Relaxed structures: BaMg2P2O8

Films of BaMg2P2O8 with (10-11) faces were cut to different thicknesses. Each has the bulk's composition, and bare surfaces. Indices refer to the conventional cell of the ordered crystal (P-3). The in-plane lattice was held at the bulk's, and all atoms relaxed.

The (10-11) surface of BaMg2P2O8 (P-3), 4.0 Å film, relaxed in HSE06:
13
Lattice="5.3365 0 0 -2.6682 9.3294 0 0 0 15.9529" pbc="T T F"
O 4.257 0.077 6.925
O 0.072 3.508 6.964
O 0.583 6.038 7.241
Mg 0.362 7.951 7.377
O -1.269 8.953 7.566
P 0.045 4.699 7.88
Ba 2.668 2.288 7.976
P 2.623 9.206 8.073
O -1.399 4.951 8.387
Mg 2.307 5.954 8.576
O 2.085 7.866 8.712
O -0.072 1.067 8.988
O 1.079 4.498 9.028

The (10-11) surface of BaMg2P2O8 (P-3), 4.0 Å film, relaxed in PBEsol:
13
Lattice="5.3218 0 0 -2.6609 9.3075 0 0 0 15.9529" pbc="T T F"
O 4.229 0.098 6.91
O 0.139 3.457 6.945
O 0.588 6.019 7.239
Mg 0.352 7.938 7.392
O -1.258 8.993 7.597
P 0.066 4.653 7.871
Ba 2.661 2.282 7.976
P 2.594 9.219 8.082
O 3.919 4.879 8.356
Mg 2.309 5.933 8.561
O 2.073 7.853 8.714
O -0.139 1.107 9.007
O 1.093 4.466 9.043

The (10-11) surface of BaMg2P2O8 (P-3), 4.0 Å film, relaxed in r2SCAN:
13
Lattice="5.3386 0 0 -2.6693 9.2994 0 0 0 15.9529" pbc="T T F"
O 4.261 0.093 6.919
O 0.049 3.478 6.97
O 0.589 6.01 7.24
Mg 0.369 7.925 7.372
O -1.266 8.919 7.554
P 0.04 4.673 7.886
Ba 2.669 2.28 7.976
P 2.63 9.187 8.067
O -1.403 4.941 8.399
Mg 2.3 5.934 8.581
O 2.08 7.85 8.713
O -0.049 1.082 8.983
O 1.077 4.468 9.034

The (10-11) surface of BaMg2P2O8 (P-3), 8.0 Å film, relaxed in HSE06:
26
Lattice="5.3365 0 0 -2.6682 9.3294 0 0 0 19.9568" pbc="T T F"
O 1.495 9.209 6.729
O -0.089 5.833 7.126
Mg 0.233 7.695 7.186
O -1.361 8.806 7.425
O 0.242 3.347 7.583
P 2.506 8.892 7.849
Ba 2.751 2.121 7.946
P -0.228 4.682 8.125
O 1.974 7.527 8.367
O 3.608 4.558 8.533
O 5.021 0.638 8.926
Mg 2.354 5.846 9.253
O 0.575 5.054 9.417
O 2.094 1.808 10.54
Mg 0.314 1.017 10.704
O 2.983 6.225 11.03
O 4.397 2.304 11.424
O -1.974 8.665 11.59
P 2.896 2.181 11.832
Ba -0.083 4.741 12.01
P 2.83 7.3 12.108
O 2.426 3.515 12.374
O 1.361 7.386 12.532
O 2.757 1.029 12.831
Mg -0.233 8.497 12.771
O -1.495 6.983 13.228

The (10-11) surface of BaMg2P2O8 (P-3), 8.0 Å film, relaxed in PBEsol:
26
Lattice="5.3218 0 0 -2.6609 9.3075 0 0 0 19.9568" pbc="T T F"
O 1.468 9.202 6.731
O -0.091 5.802 7.118
Mg 0.22 7.672 7.204
O -1.356 8.814 7.446
O 0.275 3.305 7.59
P 2.483 8.888 7.864
Ba 2.729 2.087 7.955
P -0.225 4.642 8.126
O 1.957 7.505 8.38
O 3.581 4.499 8.516
O 4.971 0.662 8.946
Mg 2.347 5.808 9.241
O 0.559 5.035 9.439
O 2.102 1.812 10.518
Mg 0.313 1.039 10.716
O 3.012 6.184 11.01
O 4.401 2.347 11.44
O -1.957 8.649 11.577
P 2.886 2.204 11.831
Ba -0.068 4.759 12.002
P 2.839 7.266 12.093
O 2.386 3.542 12.366
O 1.356 7.34 12.511
O 2.752 1.044 12.838
Mg -0.22 8.483 12.753
O -1.468 6.952 13.226

The (10-11) surface of BaMg2P2O8 (P-3), 8.0 Å film, relaxed in r2SCAN:
26
Lattice="5.3386 0 0 -2.6693 9.2994 0 0 0 19.9568" pbc="T T F"
O 1.5 9.17 6.726
O -0.09 5.797 7.128
Mg 0.236 7.658 7.195
O -1.357 8.77 7.434
O 0.231 3.305 7.583
Ba 2.739 2.096 7.938
P 2.508 8.859 7.854
P -0.231 4.643 8.13
O 1.972 7.494 8.381
O 3.605 4.527 8.543
O 5.022 0.642 8.927
Mg 2.353 5.81 9.259
O 0.579 5.013 9.422
O 2.091 1.828 10.534
Mg 0.317 1.03 10.698
O 2.986 6.198 11.03
O 4.403 2.313 11.414
O -1.972 8.646 11.576
P 2.9 2.197 11.827
Ba -0.07 4.745 12.019
P 2.831 7.281 12.103
O 2.439 3.535 12.374
O 1.357 7.37 12.523
O 2.76 1.044 12.828
Mg -0.236 8.482 12.762
O -1.5 6.97 13.231

The (10-11) surface of BaMg2P2O8 (P-3), 12.0 Å film, relaxed in HSE06:
39
Lattice="5.3365 0 0 -2.6682 9.3294 0 0 0 23.9608" pbc="T T F"
O 1.531 9.162 6.665
O -0.115 5.858 7.112
Mg 0.254 7.703 7.164
O -1.327 8.836 7.422
O 0.278 3.378 7.525
P 2.526 8.898 7.809
Ba 2.67 2.16 7.954
P -0.19 4.697 8.106
O 2.024 7.535 8.368
O 3.662 4.551 8.575
O 5.002 0.681 8.844
Mg 2.426 5.87 9.297
O 0.653 5.06 9.369
O 1.772 2.026 10.601
Mg 0.142 0.909 10.691
O 2.98 6.018 11.179
O 4.17 2.187 11.354
O 2.79 8.508 11.448
P 2.719 1.976 11.826
Ba 0 4.575 11.98
P 2.617 7.174 12.135
O 2.547 0.642 12.513
O 1.166 6.964 12.607
O 2.357 3.132 12.781
Mg -0.142 8.242 13.27
O -1.772 7.124 13.36
O -0.653 4.091 14.591
Mg 2.91 3.28 14.664
O 0.334 8.469 15.117
O 1.674 4.599 15.386
O 3.312 1.615 15.593
P 0.19 4.453 15.855
Ba 2.667 6.99 16.007
P 2.811 0.253 16.152
O -0.278 5.772 16.436
O 1.327 0.314 16.539
Mg -0.254 1.448 16.796
O 0.115 3.293 16.849
O 1.137 9.318 17.296

The (10-11) surface of BaMg2P2O8 (P-3), 12.0 Å film, relaxed in PBEsol:
39
Lattice="5.3218 0 0 -2.6609 9.3075 0 0 0 23.9608" pbc="T T F"
O 1.5 9.171 6.708
O -0.126 5.828 7.111
Mg 0.244 7.679 7.21
O 0.302 3.336 7.537
O -1.324 8.841 7.465
P 2.504 8.894 7.857
Ba 2.671 2.124 7.96
P -0.193 4.659 8.113
O 2.004 7.51 8.401
O 3.631 4.492 8.57
O 4.966 0.699 8.905
Mg 2.415 5.826 9.305
O 0.629 5.042 9.399
O 1.814 2.073 10.56
Mg 0.204 0.909 10.739
O 2.974 5.941 11.193
O 4.207 2.169 11.427
O 2.87 8.453 11.441
P 2.72 2.007 11.83
Ba 0 4.564 11.98
P 2.602 7.122 12.131
O 2.452 0.676 12.52
O 1.114 6.96 12.534
O 2.348 3.188 12.768
Mg -0.204 8.22 13.222
O -1.814 7.056 13.401
O -0.629 4.087 14.561
Mg 2.906 3.303 14.656
O 0.356 8.43 15.056
O 1.691 4.637 15.391
O 3.317 1.618 15.56
P 0.193 4.47 15.847
Ba 2.65 7.005 16.001
P 2.818 0.235 16.104
O -0.302 5.793 16.424
O 1.324 0.288 16.495
Mg -0.244 1.45 16.751
O 0.126 3.301 16.849
O 1.161 9.265 17.253

The (10-11) surface of BaMg2P2O8 (P-3), 12.0 Å film, relaxed in r2SCAN:
39
Lattice="5.3386 0 0 -2.6693 9.2994 0 0 0 23.9608" pbc="T T F"
O 1.526 9.138 6.681
O -0.124 5.818 7.105
Mg 0.255 7.663 7.174
O -1.329 8.793 7.427
O 0.251 3.33 7.524
P 2.526 8.864 7.822
Ba 2.674 2.127 7.955
P -0.203 4.657 8.104
O 2.016 7.498 8.379
O 3.649 4.521 8.58
O 5.016 0.676 8.862
Mg 2.415 5.831 9.301
O 0.646 5.021 9.367
O 1.771 2.053 10.598
Mg 0.162 0.905 10.704
O 2.959 5.966 11.182
O 4.179 2.169 11.354
O 2.821 8.466 11.445
P 2.721 1.988 11.824
Ba 0 4.56 11.98
P 2.617 7.133 12.136
O 2.518 0.655 12.516
O 1.16 6.952 12.607
O 2.38 3.154 12.778
Mg -0.162 8.215 13.256
O -1.771 7.067 13.362
O -0.646 4.1 14.594
Mg 2.924 3.29 14.66
O 0.322 8.444 15.098
O 1.689 4.6 15.381
O 3.323 1.623 15.582
P 0.203 4.463 15.857
Ba 2.665 6.994 16.006
P 2.813 0.257 16.139
O -0.251 5.791 16.437
O 1.329 0.328 16.534
Mg -0.255 1.458 16.786
O 0.124 3.303 16.855
O 1.144 9.282 17.28
